Relaxed crystal structures

Ba8Fe3N8 (C2/m), relaxed in r2SCAN:
{"group": "C2/m", "cell": {"a": 19.757, "b": 5.681, "c": 7.818, "beta": 106.13}, "sites": [["Ba", "4i", 0.097, 0, 0.4584], ["Ba", "4i", 0.1672, 0, 0.9649], ["Ba", "4i", 0.2985, 0, 0.6954], ["Ba", "4i", 0.4697, 0, 0.2335], ["Fe", "2a", 0, 0, 0], ["Fe", "4i", 0.3126, 0, 0.296], ["N", "4i", 0.0223, 0, 0.7874], ["N", "4i", 0.2301, 0, 0.3312], ["N", "4i", 0.3204, 0, 0.0842], ["N", "4i", 0.3876, 0, 0.475]]}

Li11Fe4N8 (C2), relaxed in r2SCAN:
{"group": "C2", "cell": {"a": 10.584, "b": 4.771, "c": 9.562, "beta": 116.71}, "sites": [["Fe", "4c", -0.0023, 0, 0.2394], ["Fe", "4c", -0.0083, 0.5, 0.2488], ["Li", "2a", 0, 0.5041, 0], ["Li", "2b", 0, -0.0026, 0.5], ["Li", "2b", 0, 0.4979, 0.5], ["Li", "4c", 0.2587, 0.0117, 0.3792], ["Li", "4c", 0.2559, 0.5141, 0.3786], ["Li", "4c", 0.7397, -0.0027, 0.1202], ["Li", "4c", 0.706, 0.4985, 0.1033], ["N", "4c", 0.8773, 0.7339, 0.0847], ["N", "4c", 0.1122, 0.7529, 0.4156], ["N", "4c", 0.8809, 0.2484, 0.3022], ["N", "4c", 0.1139, 0.2696, 0.2034]]}

Li8Fe3N6 (Ibam), relaxed in r2SCAN:
{"group": "Ibam", "cell": {"a": 14.243, "b": 9.425, "c": 4.79}, "sites": [["Fe", "4a", 0, 0, 0.25], ["Fe", "8f", 0.3412, 0, 0.25], ["Li", "8f", 0.17, 0, 0.25], ["Li", "8g", 0, 0.2824, 0.25], ["Li", "16k", 0.3327, 0.2625, 0.2543], ["N", "8j", 0.0769, 0.1156, 0], ["N", "8j", 0.3986, 0.123, 0], ["N", "8j", 0.7355, 0.1139, 0]]}

Li17Fe6N12 (I222), relaxed in r2SCAN:
{"group": "I222", "cell": {"a": 14.36, "b": 9.519, "c": 4.768}, "sites": [["Fe", "4e", 0.1579, 0, 0], ["Fe", "4f", 0.1678, 0, 0.5], ["Fe", "2b", 0.5, 0, 0], ["Fe", "2d", 0, 0.5, 0], ["Li", "2c", 0, 0, 0.5], ["Li", "4e", 0.33, 0, 0], ["Li", "4f", 0.3336, 0, 0.5], ["Li", "4h", 0.5, 0.2564, 0], ["Li", "4g", 0, 0.2124, 0], ["Li", "8k", 0.1667, 0.2604, 0.0098], ["Li", "8k", 0.1671, 0.2605, 0.5133], ["N", "8k", 0.5759, 0.1148, 0.7493], ["N", "8k", 0.2384, 0.1148, 0.7543], ["N", "8k", 0.0965, 0.1189, 0.2683]]}

Li8Fe3N6 (C2/c), relaxed in r2SCAN:
{"group": "C2/c", "cell": {"a": 15.111, "b": 9.487, "c": 4.767, "beta": 106.24}, "sites": [["Fe", "4e", 0, 0.0126, 0.25], ["Fe", "8f", 0.3321, -0.0011, 0.5535], ["Li", "4e", 0, 0.4586, 0.25], ["Li", "8f", 0.1682, 0.0018, 0.3841], ["Li", "4e", 0, 0.7355, 0.25], ["Li", "8f", 0.3423, 0.257, 0.5789], ["Li", "8f", 0.3311, 0.7389, 0.5717], ["N", "8f", 0.0769, 0.0993, 0.0532], ["N", "8f", 0.403, 0.1105, 0.3672], ["N", "8f", 0.7413, 0.1175, 0.7604]]}

MnFeN2 (P-4m2), relaxed in r2SCAN:
{"group": "P-4m2", "cell": {"a": 3.134, "c": 4.393}, "sites": [["Fe", "1a", 0, 0, 0], ["Mn", "1c", 0.5, 0.5, 0.5], ["N", "2g", 0, 0.5, 0.2635]]}

Li8Fe3N6 (Cc), relaxed in r2SCAN:
{"group": "Cc", "cell": {"a": 10.642, "b": 14.534, "c": 4.761, "beta": 116.52}, "sites": [["Li", "4a", 0, 0.0005, 0], ["Li", "4a", 0.0011, 0.3355, 0.4598], ["Li", "4a", 0.2319, 0.3157, 0.2185], ["Li", "4a", 0.2403, 0.3387, 0.7194], ["Li", "4a", 0.2501, 0.0294, 0.2525], ["Li", "4a", 0.2567, 0.1592, 0.7503], ["Li", "4a", 0.2594, 0.4906, 0.2133], ["Li", "4a", 0.4692, 0.166, 0.4312], ["Fe", "4a", 0.0051, 0.4994, 0.9564], ["Fe", "4a", 0.0068, 0.1675, 0.9856], ["Fe", "4a", 0.4984, 0.3334, 0.9811], ["N", "4a", 0.1006, 0.0909, 0.3555], ["N", "4a", 0.1022, 0.2448, 0.8151], ["N", "4a", 0.119, 0.4228, 0.3268], ["N", "4a", 0.3891, 0.0698, 0.0876], ["N", "4a", 0.3912, 0.4075, 0.1222], ["N", "4a", 0.3936, 0.2624, 0.6389]]}

Li8Fe3N6 (Ibam), relaxed in r2SCAN:
{"group": "Ibam", "cell": {"a": 4.803, "b": 28.137, "c": 4.795}, "sites": [["Fe", "4a", 0, 0, 0.25], ["Fe", "8g", 0, 0.3365, 0.25], ["Li", "8g", 0, 0.1674, 0.25], ["Li", "8g", 0, 0.0887, 0.25], ["Li", "8g", 0, 0.2484, 0.25], ["Li", "8g", 0, 0.4301, 0.25], ["N", "8j", 0.1738, 0.04, 0], ["N", "8j", 0.2233, 0.3745, 0], ["N", "8j", 0.775, 0.2964, 0]]}

Li8Fe3N6 (P-4m2), relaxed in r2SCAN:
{"group": "P-4m2", "cell": {"a": 3.308, "c": 14.126}, "sites": [["Fe", "1a", 0, 0, 0], ["Fe", "2e", 0, 0, 0.3314], ["Li", "2e", 0, 0, 0.1664], ["Li", "2f", 0.5, 0.5, 0.1445], ["Li", "2f", 0.5, 0.5, 0.3255], ["Li", "1d", 0, 0, 0.5], ["Li", "1c", 0.5, 0.5, 0.5], ["N", "2g", 0, 0.5, 0.0658], ["N", "2g", 0, 0.5, 0.4066], ["N", "2g", 0, 0.5, 0.7475]]}
